Relaxed structures: amorphous SiO2/HfO2 with an oxide layer of 75% In and 25% Po

Each slab has the added oxide between SiO2 below and HfO2 above. Learned potentials melted, quenched and relaxed it. DFT then relaxed only its middle, for up to 12 steps.

A slab (Hf24In6O109Po2Si24), relaxed in r2SCAN:
165
Lattice="10.5 0 0 0 10.5 0 0 0 30" pbc="T T F"
O 4.485 0.013 5.236
O 4.401 7.62 5.299
O 4.502 2.638 5.783
Si 3.951 9.093 5.835
O 2.312 8.982 5.876
O 3.802 5.15 5.978
Si 5.057 1.201 6.233
O 6.688 1.162 6.398
O 2.048 3.235 6.611
Si 3.596 3.694 6.627
Si 4.222 6.594 6.58
O 0.42 6.954 7.013
Si 1.615 8.083 7.086
O 10.227 4.294 7.236
O 8.996 0.065 7.285
O 5.656 6.439 7.322
O 4.698 9.013 7.299
O 8.428 6.353 7.512
O 2.917 7.122 7.494
Si 7.608 0.792 7.714
Si 0.862 3.185 7.711
O 4.47 0.941 7.751
Si 9.959 5.845 7.752
O 0.477 1.61 7.894
O 0.916 9.347 7.886
Si 10.395 0.1 8.148
O 4.059 3.789 8.174
Si 6.963 6.134 8.214
Si 5.059 10.08 8.447
O 6.933 4.547 8.505
O 8.03 2.126 8.586
O 6.671 10.283 8.613
O 1.39 3.783 9.138
O 10.295 5.87 9.322
Si 7.216 3.237 9.429
O 6.744 7.021 9.524
Si 4.209 3.06 9.617
O 10.24 0.078 9.764
O 5.764 2.636 9.834
O 4.218 9.835 9.797
O 3.313 1.765 10.006
Si 0.991 5.101 10.074
O 8.561 8.713 10.149
O 2.094 6.258 10.447
O 8.101 3.288 10.808
O 3.874 4.111 10.816
Si 7.609 7.573 10.766
Si 3.6 0.413 10.865
Si 9.312 9.912 10.893
O 8.299 0.602 11.377
O 8.418 6.378 11.443
O 0.446 4.575 11.492
O 4.277 7.388 11.552
O 2.219 10.466 11.664
Si 2.787 6.845 11.803
O 6.635 8.341 11.831
Si 8.521 2.123 11.902
O 4.625 0.523 12.088
O 10.068 9.245 12.163
O 10.102 2.248 12.31
Si 3.497 3.975 12.381
O 2.203 2.996 12.609
Si 0.627 3.446 12.633
Si 5.452 7.621 12.665
O 2.984 5.486 12.782
O 2.001 7.849 12.775
O 6.061 6.176 13.143
O 7.63 2.371 13.236
O 4.784 3.575 13.277
In 8.263 5.767 13.319
In 5.691 1.612 13.384
Si 9.939 8.518 13.612
Po 2.565 9.978 13.629
O 9.991 6.895 13.818
O 0.165 4.162 14.036
O 4.903 8.431 13.965
O 8.41 8.795 14.146
O 0.59 9.2 14.565
O 1.512 1.043 14.703
Po 1.494 5.803 14.735
O 6.51 0.312 14.752
O 4.122 1.21 14.751
O 7.655 4.478 14.765
In 5.525 4.963 14.784
O 2.686 4.169 15.136
Si 7.822 9.938 15.134
O 9.024 0.557 15.156
In 8.635 2.722 15.481
O 3.606 6.574 15.714
Hf 2.819 2.219 15.826
O 6.481 6.575 15.834
Hf 5.096 7.997 16.007
O 7.041 9.114 16.364
Hf 0.381 10.49 16.358
O 4.958 4.314 16.651
O 1.047 5.695 16.747
In 5.69 0.495 16.784
O 9.226 4.324 16.932
O 4.106 9.543 16.898
O 10.122 2.016 16.962
O 7.146 2.282 17.005
In 7.902 5.816 17.055
O 1.358 8.83 17.237
O 1.984 0.903 17.255
Hf 3.235 5.288 17.333
O 4.352 1.937 17.463
O 2.242 3.458 17.483
O 9.31 10.122 17.485
O 9.028 7.421 17.71
Hf 0.275 3.815 18.081
O 4.946 7.517 18.08
Hf 0.487 7.296 18.349
Hf 5.718 3.41 18.393
O 2.518 6.766 18.443
O 6.844 0.054 18.494
Hf 8.512 1.371 18.481
O 6.705 5.197 18.639
Hf 3.178 8.7 18.677
Hf 8.029 8.972 18.74
Hf 2.818 1.6 18.947
O 4.216 4.836 19.247
O 0.176 5.444 19.318
O 9.767 2.645 19.448
O 7.022 2.461 19.59
O 1.796 3.264 19.774
Hf 5.508 6.563 19.785
O 1.304 8.463 19.77
O 9.089 10.235 19.874
O 3.702 10.334 19.881
O 4.422 2.448 20.042
O 6.915 8.022 20.137
O 1.465 0.713 20.161
O 9.496 7.518 20.476
O 3.945 7.534 20.717
Hf 0.45 2.252 21.068
Hf 3.249 3.993 21.126
Hf 0.026 9.288 21.247
Hf 6.018 2.057 21.371
Hf 0.128 5.862 21.383
O 6.711 0.179 21.52
O 6.512 5.945 21.455
O 2.166 5.55 21.665
Hf 3.07 0.459 21.9
O 10.26 3.883 21.946
O 10.218 0.716 22.042
Hf 7.932 7.502 21.981
O 2.318 2.387 22.072
O 7.74 2.59 22.237
O 4.952 4.011 22.174
O 1.784 9.514 22.203
O 0.698 7.425 22.451
Hf 2.789 7.583 22.455
O 8.874 9.181 22.598
O 4.786 1.201 22.724
O 8.996 5.924 22.687
Hf 5.826 9.766 23.137
Hf 8.508 0.84 23.158
Hf 5.593 5.724 23.197
O 3.906 9.315 23.155
O 6.391 7.794 23.307
Hf 8.632 3.967 23.372
O 3.839 6.455 23.699
O 6.978 4.725 24.171
O 7.066 0.147 24.327
O 9.23 2.311 24.276

A slab (Hf24In6O109Po2Si24), relaxed in r2SCAN:
165
Lattice="10.5 0 0 0 10.5 0 0 0 29" pbc="T T F"
O 0.985 2.749 5.094
O 1.237 5.369 5.221
O 4.037 5.784 5.292
O 2.299 7.861 5.446
O 2.121 0.061 5.468
O 10.129 0.573 5.469
O 9.185 4.072 5.677
Si 1.067 1.28 5.803
Si 0.334 4.105 5.791
O 6.572 4.59 5.78
Si 2.515 6.272 5.769
O 6.233 7.219 5.84
O 8.583 8.67 5.774
O 7.373 2.01 5.856
Si 5.492 5.781 6.106
Si 7.741 3.559 6.308
Si 1.964 9.177 6.343
O 6.373 9.893 6.313
Si 9.562 9.841 6.382
Si 7.108 8.425 6.472
Si 7.122 0.737 6.871
O 0.416 9.106 6.893
O 8.574 0.166 7.398
O 1.441 1.63 7.372
O 0.587 4.054 7.392
O 2.531 6.176 7.387
O 5.068 5.57 7.666
O 2.905 9.26 7.669
O 3.155 3.699 7.937
O 7.752 3.458 7.963
O 7.347 8.009 8.032
O 6.284 1.317 8.128
Si 1.657 3.068 8.109
Si 3.575 5.255 8.221
Si 7.066 2.457 9.038
Si 2.827 9.196 9.316
Si 7.471 7.403 9.543
O 8.82 6.541 9.623
O 1.327 3.017 9.682
Po 0.396 6.851 9.704
O 2.383 7.706 9.729
O 3.648 5.515 9.789
O 4.261 9.708 9.803
O 8.17 1.727 9.946
O 6.186 6.409 9.896
O 1.663 10.126 10.022
O 6.197 3.344 10.072
O 7.398 8.622 10.573
Si 4.866 6.023 10.72
O 0.571 5.271 10.944
O 9.908 0.222 11.074
Si 0.826 3.666 11.085
O 0.093 8.207 11.148
In 5.544 9.114 11.164
Si 9.065 1.545 11.265
Si 0.673 9.751 11.259
O 9.98 2.857 11.527
Si 6.031 3.521 11.683
O 4.549 7.283 11.728
O 4.98 4.767 11.771
O 5.589 2.034 12.204
O 1.929 3.493 12.255
O 8.109 1.346 12.579
O 7.27 4.047 12.609
O 1.282 9.978 12.728
O 6.3 9.928 12.871
Si 6.574 1.014 13.054
O 6.934 6.589 13.465
In 4.62 6.473 13.646
Si 1.946 4.176 13.746
O 2.74 5.588 13.847
Si 7.068 4.992 13.984
O 0.381 4.343 14.224
Si 1.496 0.052 14.255
O 3.05 0.333 14.447
In 7.633 8.249 14.387
O 0.582 1.38 14.533
O 5.56 4.713 14.518
O 6.323 1.379 14.593
O 2.805 3.326 14.832
Po 9.462 2.602 14.85
O 8.332 4.774 14.963
In 4.214 1.825 15.2
O 8.748 9.798 15.216
O 0.921 9.41 15.286
O 9.585 7.411 15.372
O 4.314 6.928 15.592
O 6.223 8.876 15.71
Si 10.009 8.943 15.912
Hf 10.252 5.501 16.021
Hf 3.543 5.088 16.092
Hf 6.885 0.205 16.438
O 8.36 1.664 16.396
O 1.631 5.424 16.413
O 10.062 3.439 16.629
O 4.514 3.358 16.739
O 5.066 0.805 16.8
In 5.205 7.752 17.338
O 9.976 8.921 17.528
O 3.894 5.986 17.904
O 9.852 6.059 17.91
O 7.192 9.463 17.999
O 6.791 6.56 18.085
O 10.397 0.929 18.153
O 3.106 0.89 18.291
Hf 8.818 2.344 18.333
O 6.849 1.532 18.387
Hf 4.773 2.225 18.395
In 8.491 7.699 18.413
Hf 1.494 2.074 18.626
O 2.922 3.429 18.909
O 8.172 4.053 19.039
O 4.711 8.947 18.966
O 0.064 3.316 19.289
O 5.314 3.884 19.507
Hf 3.487 5.206 19.68
Hf 10.221 5.196 19.71
Hf 6.729 5.29 19.695
O 1.563 9.039 19.651
Hf 10.367 10.038 19.693
Hf 6.948 10.436 19.736
Hf 3.293 10 19.758
O 8.644 9.067 20.014
O 8.621 1.123 20.132
O 1.57 5.92 20.119
O 5.048 0.888 20.191
O 1.481 1.062 20.293
O 8.57 6.314 20.267
O 5.055 6.353 20.316
O 3.314 5.085 21.878
O 6.823 5.09 21.874
O 10.32 5.089 21.88
O 3.316 10.333 21.876
O 6.825 10.336 21.874
O 10.326 10.336 21.869
O 3.318 2.357 22.076
O 6.821 2.361 22.066
O 10.319 2.363 22.067
O 3.329 7.61 22.073
O 6.828 7.613 22.064
O 10.331 7.611 22.072
Hf 1.567 1.243 22.359
Hf 5.071 1.245 22.361
Hf 8.573 1.245 22.355
Hf 1.577 6.493 22.366
Hf 5.077 6.496 22.359
Hf 8.577 6.496 22.36
Hf 3.319 3.828 23.461
Hf 6.822 3.83 23.455
Hf 10.32 3.829 23.461
Hf 3.329 9.078 23.461
Hf 6.83 9.078 23.456
Hf 10.33 9.081 23.457
O 1.571 5.118 23.838
O 5.07 5.12 23.827
O 8.568 5.121 23.833
O 1.572 10.367 23.831
O 5.074 10.369 23.829
O 8.582 10.369 23.825
O 1.565 2.676 23.888
O 5.073 2.68 23.886
O 8.569 2.679 23.884
O 1.582 7.926 23.893
O 5.084 7.928 23.888
O 8.577 7.929 23.886

A slab (Hf24In6O109Po2Si24), relaxed in r2SCAN:
165
Lattice="10.5 0 0 0 10.5 0 0 0 29" pbc="T T F"
O 5.09 1.649 5.207
O 2.459 2.173 5.223
O 3.092 10.142 5.19
O 7.808 2.2 5.472
O 2.63 7.328 5.497
Si 3.602 1.123 5.692
O 6.095 4.151 5.734
O 10.441 2.784 5.787
Si 6.279 2.517 5.924
O 2.141 4.635 5.88
O 0.182 6.115 5.942
O 9.418 0.23 5.95
Si 3.26 8.761 6.04
Si 1.507 3.139 6.119
Si 9.194 1.832 6.248
Si 1.749 6.162 6.273
O 4.846 8.746 6.263
O 8.343 5.433 6.379
O 9.32 8.074 6.507
Si 6.777 5.261 6.724
O 6.265 6.781 6.679
O 7.219 9.412 6.802
Si 9.443 6.507 6.878
Si 8.832 9.543 6.903
Si 6.088 8.315 7.17
O 3.617 1.126 7.323
O 6.202 2.205 7.523
O 2.619 8.9 7.518
O 1.699 2.822 7.714
O 8.988 1.961 7.873
O 1.749 6.509 7.88
O 6.53 4.688 8.224
Si 3.077 2.262 8.35
O 9.324 9.931 8.402
O 4.138 3.494 8.45
O 9.465 6.393 8.51
Si 5.746 3.326 8.601
Si 2.61 7.685 8.592
O 5.972 8.357 8.802
O 3.969 6.852 8.906
Si 8.902 0.849 9.014
O 7.553 0.586 9.834
O 2.69 1.695 9.838
Si 4.641 8.274 9.812
O 10.029 1.424 10.002
O 5.887 2.501 10.004
O 2.934 8.605 9.956
Si 9.77 6.564 10.12
O 4.974 10.201 10.083
Si 6.042 0.854 10.335
O 10.214 8.156 10.542
O 0.438 5.539 10.607
O 8.388 6.214 10.902
Si 2.182 1.13 11.244
O 5.233 7.684 11.251
O 1.421 10.211 11.269
Si 9.854 1.618 11.573
Si 0.127 9.288 11.62
O 0.949 2.19 11.858
O 6.103 1.022 11.988
O 9.569 0.055 12.091
O 8.748 2.651 12.059
In 8.136 4.638 12.09
In 1.122 4.435 12.153
O 3.374 1.228 12.336
O 3.019 5.064 12.567
Si 5.916 7.275 12.625
O 6.271 5.574 12.748
Si 4.86 1.468 12.936
O 0.273 8.529 13.06
O 7.055 8.241 13.209
O 9.859 4.747 13.342
O 5.034 2.985 13.45
O 4.754 7.152 13.836
Po 4.404 4.925 13.943
Po 7.411 10.276 14.044
O 5.187 0.422 14.161
O 0.966 0.23 14.334
O 1.551 3.246 14.482
Si 0.191 9.334 14.458
O 9.168 9.467 15.058
Hf 10.404 4.237 15.162
O 7.643 1.494 15.304
Hf 1.447 1.611 15.599
O 0.919 5.848 15.642
O 0.969 8.496 15.607
In 5.043 7.826 15.828
O 6.61 9.357 15.838
O 10.193 2.375 16.119
In 5.012 0.587 16.207
O 3.73 9.373 16.18
O 3.303 1.776 16.333
O 4.04 6.094 16.284
O 8.825 4.526 16.352
Si 0.57 7.175 16.417
O 9.542 7.241 16.996
Hf 8.24 2.258 17.067
In 8.323 9.03 17.229
O 1.303 0.368 17.637
O 6.343 1.285 17.596
O 6.926 7.272 17.627
O 1.562 7.317 17.734
O 8.895 0.435 17.797
O 4.341 3.916 17.908
O 7.149 3.897 17.946
O 1.742 4.078 17.852
Hf 8.181 5.635 17.911
Hf 2.778 9.28 17.966
Hf 3.266 5.604 18.099
In 3.1 2.245 18.369
O 4.11 7.788 18.426
O 4.05 0.121 18.584
O 9.728 2.512 18.815
Hf 10.493 0.554 19.138
O 9.792 5.643 19.127
O 9.718 9.019 19.142
Hf 5.732 3.87 19.412
Hf 0.512 3.95 19.396
Hf 5.798 7.362 19.424
Hf 5.83 0.675 19.469
Hf 0.398 7.452 19.494
O 4.621 5.658 19.615
O 1.573 2.136 19.847
O 7.129 5.753 19.813
O 1.756 9.066 19.806
O 6.638 9.232 19.772
O 4.551 2.254 19.862
O 1.785 5.757 19.878
O 7.076 2.196 19.969
O 0.57 0.456 21.52
O 5.819 0.451 21.532
O 5.815 3.946 21.534
O 0.565 3.951 21.521
O 5.816 7.442 21.534
O 0.567 7.453 21.522
O 8.347 0.449 21.726
O 3.099 0.45 21.716
O 8.342 3.946 21.734
O 3.095 3.955 21.718
O 8.345 7.448 21.729
O 3.096 7.453 21.718
Hf 1.981 2.202 22
Hf 7.23 2.196 22.021
Hf 1.98 5.703 22.002
Hf 7.23 5.697 22.02
Hf 1.982 9.203 22.002
Hf 7.234 9.198 22.016
Hf 4.565 0.449 23.113
Hf 9.822 0.45 23.111
Hf 9.822 3.947 23.113
Hf 4.564 3.95 23.114
Hf 4.564 7.449 23.114
Hf 9.82 7.449 23.112
O 0.618 2.202 23.478
O 3.418 2.201 23.529
O 5.86 2.196 23.493
O 8.675 2.196 23.546
O 0.616 5.7 23.479
O 3.418 5.703 23.534
O 5.861 5.694 23.493
O 8.676 5.7 23.542
O 0.616 9.204 23.477
O 3.417 9.201 23.537
O 5.86 9.198 23.483
O 8.674 9.2 23.542

A slab (Hf24In6O109Po2Si24), relaxed in r2SCAN:
165
Lattice="10.5 0 0 0 10.5 0 0 0 29" pbc="T T F"
O 4.387 8.602 5.124
O 2.157 7.042 5.264
O 7.006 9.18 5.289
O 1.742 9.541 5.342
O 4.971 0.527 5.534
O 9.665 8.575 5.551
Si 2.89 8.423 5.699
Si 5.517 9.542 5.84
O 10.315 5.756 5.943
O 5.868 2.868 5.978
O 2.182 4.626 6.003
O 7.888 6.806 6.047
O 10.125 0.453 6.071
O 8.047 4.34 6.148
Si 8.16 8.385 6.122
Si 1.388 6 6.241
Si 0.329 9.527 6.161
O 3.144 2.26 6.286
Si 4.702 1.822 6.445
O 0.4 2.81 6.462
Si 8.85 5.644 6.612
Si 1.938 3.24 6.766
Si 7.188 3.207 6.87
Si 9.874 1.693 7.043
O 8.286 2.009 7.026
O 3.113 8.473 7.316
O 5.635 9.435 7.454
O 8.072 8.752 7.717
O 0.643 9.047 7.699
O 1.496 6.551 7.772
O 4.987 1.571 8.037
O 8.966 5.626 8.235
Si 1.843 8.073 8.24
O 6.578 3.609 8.34
O 1.97 3.516 8.351
O 10.328 1.296 8.528
Si 6.776 9.222 8.581
Si 5.467 2.697 9.113
O 7.157 0.104 9.293
O 4.173 3.477 9.664
O 6.572 8.117 9.733
Si 2.589 3.195 9.774
Si 8.998 5.407 9.803
O 2.084 8.163 9.828
Si 0.467 1.132 10.049
O 2.037 1.7 10.096
O 10.481 5.918 10.207
O 8.842 3.871 10.308
O 6.055 2.079 10.466
O 0.221 10.191 10.628
Si 6.666 0.616 10.732
O 7.82 6.096 10.67
O 2.109 4.32 10.831
Si 7.457 7.639 11.032
O 10.326 2.067 11.288
Si 1.005 5.373 11.313
O 5.559 10.101 11.341
Si 2.419 8.033 11.413
O 4.022 7.922 11.515
O 8.773 8.377 11.483
Si 9.436 3.322 11.709
O 7.865 0.83 11.761
O 1.701 6.658 11.991
Si 5.188 8.782 12.241
O 0.041 4.468 12.315
O 6.395 7.665 12.285
In 9.528 10.065 12.338
O 2.053 9.203 12.454
O 8.444 3.159 12.972
O 5.637 2.805 13.274
Po 6.391 4.628 13.302
In 7.144 1.487 13.712
O 4.892 9.369 13.685
Si 1.724 9.516 14.038
O 0.293 10.257 13.969
O 8.183 10.257 13.991
O 4.768 5.288 14.157
Po 0.692 3.283 14.524
O 1.829 4.989 14.587
O 9.75 4.947 14.814
O 1.869 8.069 14.837
O 2.765 10.441 14.866
In 0.507 6.63 15.004
O 7.148 4.23 15.157
O 5.949 1.058 15.518
Hf 4.555 9.97 15.542
In 3.661 4.494 15.61
O 2.32 2.748 15.727
In 8.043 9.223 15.686
Si 8.62 4.304 15.842
O 9.385 7.628 15.779
O 9.428 2.814 15.852
O 6.059 8.567 15.897
O 8.538 5.297 17.131
O 8.088 0.368 17.221
O 3.979 5.971 17.161
O 4.095 0.775 17.346
O 4.446 3.341 17.307
O 0.867 6.027 17.283
O 3.947 8.716 17.332
Hf 5.967 1.843 17.411
O 0.716 0.782 17.454
In 5.796 7.375 17.549
O 7.65 2.994 17.58
Hf 2.377 1.976 17.742
O 0.695 3.262 17.716
O 7.817 8.196 17.745
O 0.77 8.488 17.664
Hf 9.519 1.906 17.848
Hf 9.611 7.213 17.825
Hf 2.461 7.298 17.861
O 6.111 5.729 18.765
O 6.054 0.527 18.924
Hf 7.765 4.508 19.003
Hf 4.33 4.607 18.976
Hf 0.772 4.705 19.049
Hf 7.767 9.791 19.027
Hf 4.209 9.938 19.026
Hf 0.728 9.937 19.06
O 2.476 0.553 19.277
O 2.539 5.817 19.268
O 9.535 5.79 19.312
O 9.469 0.53 19.355
O 2.643 3.264 19.374
O 5.87 8.566 19.442
O 9.432 3.228 19.48
O 5.95 3.303 19.486
O 2.573 8.511 19.507
O 9.54 8.525 19.504
O 0.752 4.422 21.142
O 4.252 4.423 21.143
O 7.754 4.42 21.142
O 0.76 9.673 21.138
O 4.259 9.668 21.138
O 7.753 9.672 21.141
O 0.753 1.897 21.336
O 4.255 1.895 21.329
O 7.751 1.894 21.334
O 0.749 7.146 21.337
O 4.253 7.143 21.339
O 7.757 7.142 21.331
Hf 2.504 3.012 21.622
Hf 6.002 3.014 21.624
Hf 9.501 3.012 21.624
Hf 2.502 8.259 21.621
Hf 6.006 8.26 21.623
Hf 9.502 8.262 21.622
Hf 0.754 0.424 22.722
Hf 4.256 0.424 22.72
Hf 7.752 0.426 22.724
Hf 0.748 5.674 22.727
Hf 4.25 5.674 22.729
Hf 7.753 5.676 22.726
O 2.507 1.57 23.145
O 2.501 4.378 23.098
O 6 4.382 23.099
O 9.501 4.382 23.097
O 6.006 6.823 23.15
O 2.507 9.629 23.093
O 6.007 9.631 23.095
O 9.507 9.635 23.09
O 6.001 1.575 23.152
O 9.501 1.575 23.151
O 2.497 6.821 23.151
O 9.499 6.826 23.157

A slab (Hf24In6O109Po2Si24), relaxed in r2SCAN:
165
Lattice="10.5 0 0 0 10.5 0 0 0 29" pbc="T T F"
O 1.002 2.716 5.197
O 2.278 7.878 5.219
O 2.104 0.169 5.26
O 9.487 4.816 5.315
O 1.642 5.239 5.326
O 3.65 2.209 5.463
O 10.461 9.365 5.522
Si 0.465 4.179 5.74
Si 2.14 1.703 5.812
Si 1.547 9.244 5.801
O 4.192 6.049 5.905
Si 2.596 6.413 5.924
O 9.032 7.354 5.905
O 7.857 9.764 5.868
O 6.905 5.936 5.963
O 5.622 3.816 6.062
O 6.033 1.217 6.234
Si 8.516 5.862 6.176
Si 9.152 8.893 6.334
Si 4.952 2.414 6.41
Si 5.515 5.344 6.577
Si 6.982 0.121 6.936
O 0.287 3.91 7.33
O 2.01 1.713 7.448
O 1.738 9.137 7.405
O 2.138 6.531 7.479
O 8.753 5.523 7.74
O 6.092 9.52 7.766
O 8.085 0.843 7.92
O 4.447 2.524 7.961
O 9.304 9.105 7.969
O 5.449 5.414 8.213
O 3.814 0.083 8.328
Si 2.284 7.912 8.302
Si 9.769 4.477 8.43
Si 3.244 1.565 8.491
O 3.886 8.082 8.55
Si 4.805 9.402 8.737
O 8.64 3.418 8.882
O 7.052 7.092 9.377
Si 8.455 0.927 9.497
O 1.34 7.717 9.631
In 8.849 7.916 9.594
O 0.029 5.038 9.724
Si 6.012 5.936 9.655
O 9.973 1.368 9.94
O 2.916 1.89 10.011
Si 7.768 3.486 10.248
O 5.334 9.303 10.248
O 7.387 1.907 10.303
O 6.519 4.505 10.301
O 8.246 9.964 10.358
O 4.913 6.637 10.718
O 0.875 9.933 10.75
Si 1.489 8.483 11.088
Si 4.617 8.17 11.178
Si 0.211 0.793 11.297
Si 9.94 5.165 11.255
O 9.155 6.599 11.309
O 3.078 8.565 11.251
O 8.787 3.968 11.431
Si 3.004 1.899 11.635
O 1.411 1.615 12.03
O 4.055 0.719 12.131
Si 8.167 10.129 12.052
O 3.472 3.31 12.209
O 6.761 0.354 12.368
O 9.484 0.547 12.357
O 0.514 4.986 12.391
O 0.767 7.906 12.37
O 5.166 8.727 12.65
O 8.257 8.698 12.72
O 6.716 5.974 12.862
Si 5.273 10.424 12.874
In 2.428 4.842 13.068
O 3.148 6.748 13.495
Hf 8.455 6.941 13.639
Po 6.561 4.03 13.694
In 5.165 6.977 14.106
In 1.448 8.069 14.299
O 5.272 0.152 14.432
O 8.13 4.794 14.687
O 5.047 4.867 14.682
O 1.149 10.016 14.918
O 2.157 4.138 14.985
O 7.073 7.475 14.98
O 9.891 7.201 15.078
O 6.981 2.475 15.391
O 10.091 2.535 15.632
Hf 1.122 1.265 15.76
O 1.763 6.803 15.919
Hf 6.399 0.621 16.005
O 4.389 7.321 16.029
O 2.971 1.647 16.288
Po 3.043 5.274 16.343
O 8.075 10.292 16.266
Hf 8.562 3.374 16.458
In 7.331 6.593 16.83
O 4.579 9.916 16.869
Hf 10.487 6.651 17.019
O 9.086 5.236 17.077
Si 4.554 8.348 17.283
O 6.386 4.909 17.524
O 0.512 0.847 17.622
O 1.306 5.064 17.614
In 9.534 9.771 17.642
O 5.848 1.424 17.81
O 6.087 8.11 17.808
O 0.662 8.435 17.799
Hf 3.857 1.109 17.934
O 8.671 7.715 18.059
O 8.329 2.392 18.183
O 3.463 7.925 18.389
O 2.786 2.575 18.889
O 3.779 5.056 19.004
O 2.814 10.418 19.107
Hf 5.694 4.885 19.319
O 8.337 10.195 19.271
Hf 7.144 1.387 19.42
Hf 1.858 8.488 19.431
Hf 1.276 1.326 19.494
Hf 1.906 4.654 19.513
Hf 7.131 8.52 19.515
O 1.092 6.56 19.89
O 5.961 3.018 20.003
O 0.57 3.166 20.022
O 6.149 6.692 20.02
O 5.938 10.09 19.957
O 0.547 10.001 20.052
O 1.938 1.354 21.634
O 7.185 1.35 21.622
O 1.941 4.852 21.641
O 7.188 4.857 21.625
O 1.938 8.347 21.634
O 7.186 8.349 21.629
O 4.658 1.343 21.823
O 9.913 1.353 21.824
O 4.663 4.846 21.831
O 9.914 4.849 21.828
O 4.662 8.343 21.829
O 9.913 8.351 21.822
Hf 0.531 3.101 22.123
Hf 5.774 3.095 22.106
Hf 0.532 6.6 22.119
Hf 5.78 6.596 22.117
Hf 0.529 10.1 22.114
Hf 5.775 10.095 22.112
Hf 3.194 1.342 23.219
Hf 8.441 1.349 23.208
Hf 3.197 4.843 23.224
Hf 8.441 4.849 23.211
Hf 3.194 8.341 23.22
Hf 8.444 8.35 23.211
O 1.902 3.094 23.598
O 4.345 3.089 23.642
O 7.149 3.102 23.574
O 9.589 3.098 23.644
O 1.902 6.602 23.596
O 4.345 6.591 23.647
O 7.151 6.601 23.59
O 9.591 6.602 23.638
O 1.902 10.099 23.586
O 4.345 10.092 23.644
O 7.15 10.105 23.58
O 9.591 10.1 23.637

A slab (Hf24In6O109Po2Si24), relaxed in r2SCAN:
165
Lattice="10.5 0 0 0 10.5 0 0 0 29" pbc="T T F"
O 3.56 4.599 5.128
O 1.228 3.155 5.33
O 6.222 5.467 5.382
O 5.62 2.829 5.454
O 1.014 5.761 5.481
O 0.452 0.403 5.725
O 6.392 0.08 5.839
Si 5.069 4.354 5.774
Si 2.032 4.522 5.779
O 8.871 6.285 5.795
O 6.923 8.059 5.903
O 0.21 8.219 5.985
Si 7.275 6.494 6.137
Si 0.953 1.858 6.292
Si 10.4 6.647 6.282
Si 6.131 1.59 6.406
Si 7.186 9.444 6.718
Si 10.399 9.663 6.658
O 8.786 9.761 6.828
O 2.431 1.623 6.901
O 7.603 1.926 6.965
O 10.278 2.245 7.346
O 4.848 4.446 7.381
O 2.263 4.556 7.391
O 5.017 1.381 7.559
O 8.531 4.134 7.721
O 7.056 6.276 7.728
Si 8.781 2.547 7.853
O 0.083 6.417 7.892
Si 3.51 1.493 8.093
O 0.661 9.747 8.103
O 6.623 9.384 8.253
Si 3.548 4.322 8.35
Si 7.683 5.137 8.659
O 3.064 0.186 8.902
O 3.448 2.837 8.998
Si 1.787 9.753 9.239
O 8.648 2.161 9.381
O 3.651 5.386 9.543
Si 10.272 6.203 9.455
O 8.733 5.855 9.644
O 6.661 4.464 9.696
O 2.529 8.373 9.702
Si 6.521 9.415 9.879
O 0.671 4.997 10.087
O 6.998 0.395 10.27
O 4.978 9.165 10.293
O 10.46 7.494 10.443
O 1.006 10.304 10.54
Si 7.969 1.581 10.725
O 7.319 8.339 10.801
Si 3.663 8.494 10.888
Si 3.846 5.436 11.151
Si 6.662 4.241 11.338
O 7.044 2.659 11.492
O 3.884 7.024 11.527
O 9.303 1.235 11.582
O 5.101 4.604 11.685
Si 0.982 4.71 11.654
O 2.578 4.748 11.899
O 3.044 9.552 12.021
O 0.424 3.293 12.135
Si 10.336 7.435 12.064
Si 1.45 9.97 12.05
O 7.598 5.105 12.288
O 0.395 5.969 12.536
Si 7.503 8.439 12.453
Si 10.335 1.873 12.637
O 0.729 8.652 12.668
O 8.908 7.606 12.766
O 7.682 9.985 12.775
O 1.087 0.812 12.881
O 6.406 7.71 13.391
O 9.471 2.047 13.989
In 6.842 5.815 14.098
O 5.814 1.238 14.237
In 7.869 0.629 14.418
Po 4.014 0.479 14.594
O 5.743 4.273 14.672
Po 2.06 5.731 15.066
O 4.497 9.193 15.246
O 1.102 4.017 15.342
O 8.102 9.41 15.61
In 10.126 2.61 15.938
In 9.363 7.858 15.92
In 5.965 2.831 15.98
O 7.6 6.669 15.961
O 3.719 6.005 16.128
O 0.615 6.779 16.107
In 6.245 8.612 16.142
O 7.842 1.808 16.159
O 0.724 0.95 16.254
O 4.183 1.544 16.255
O 6.04 10.228 17.778
O 5.91 5.017 17.94
O 5.836 7.561 17.894
O 5.916 2.321 18.032
O 9.563 2.423 17.973
O 2.263 4.993 18.031
O 9.385 5.107 17.978
O 9.375 7.642 17.993
O 2.549 10.228 17.999
O 2.392 7.474 18.14
O 9.423 10.366 18.09
Hf 0.815 0.891 18.24
O 2.463 2.236 18.179
Hf 4.044 6.14 18.229
Hf 4.138 0.987 18.343
Hf 7.751 0.971 18.271
Hf 7.618 6.139 18.287
Hf 0.653 6.228 18.396
Hf 2.494 8.862 19.55
Hf 5.936 8.852 19.547
Hf 2.341 3.613 19.586
Hf 9.43 3.648 19.574
Hf 5.881 3.655 19.574
Hf 9.434 8.948 19.585
O 4.123 4.724 19.717
O 7.641 4.733 19.779
O 0.736 9.928 19.755
O 4.279 9.998 19.774
O 7.626 9.992 19.78
O 7.722 2.188 19.928
O 0.609 4.774 19.862
O 7.616 7.416 19.921
O 0.629 2.216 20.007
O 4.244 2.199 20.016
O 0.579 7.442 20.012
O 4.239 7.43 19.957
O 2.416 3.332 21.673
O 5.918 3.335 21.67
O 9.41 3.338 21.674
O 2.432 8.581 21.666
O 5.925 8.584 21.666
O 9.418 8.586 21.672
O 2.421 0.806 21.862
O 5.925 0.809 21.861
O 9.423 0.808 21.864
O 2.424 6.054 21.866
O 5.924 6.056 21.868
O 9.424 6.059 21.876
Hf 0.671 1.921 22.155
Hf 4.172 1.923 22.151
Hf 7.672 1.927 22.153
Hf 0.676 7.169 22.155
Hf 4.176 7.172 22.152
Hf 7.672 7.175 22.158
Hf 2.422 4.585 23.258
Hf 5.921 4.586 23.258
Hf 9.42 4.586 23.262
Hf 2.426 9.834 23.251
Hf 5.925 9.837 23.25
Hf 9.423 9.838 23.256
O 0.666 3.289 23.628
O 4.171 3.292 23.625
O 7.665 3.293 23.631
O 0.681 8.54 23.622
O 4.18 8.542 23.624
O 7.67 8.544 23.63
O 0.674 0.481 23.681
O 4.173 0.485 23.676
O 7.675 0.487 23.678
O 0.676 5.731 23.688
O 4.17 5.735 23.684
O 7.671 5.736 23.688
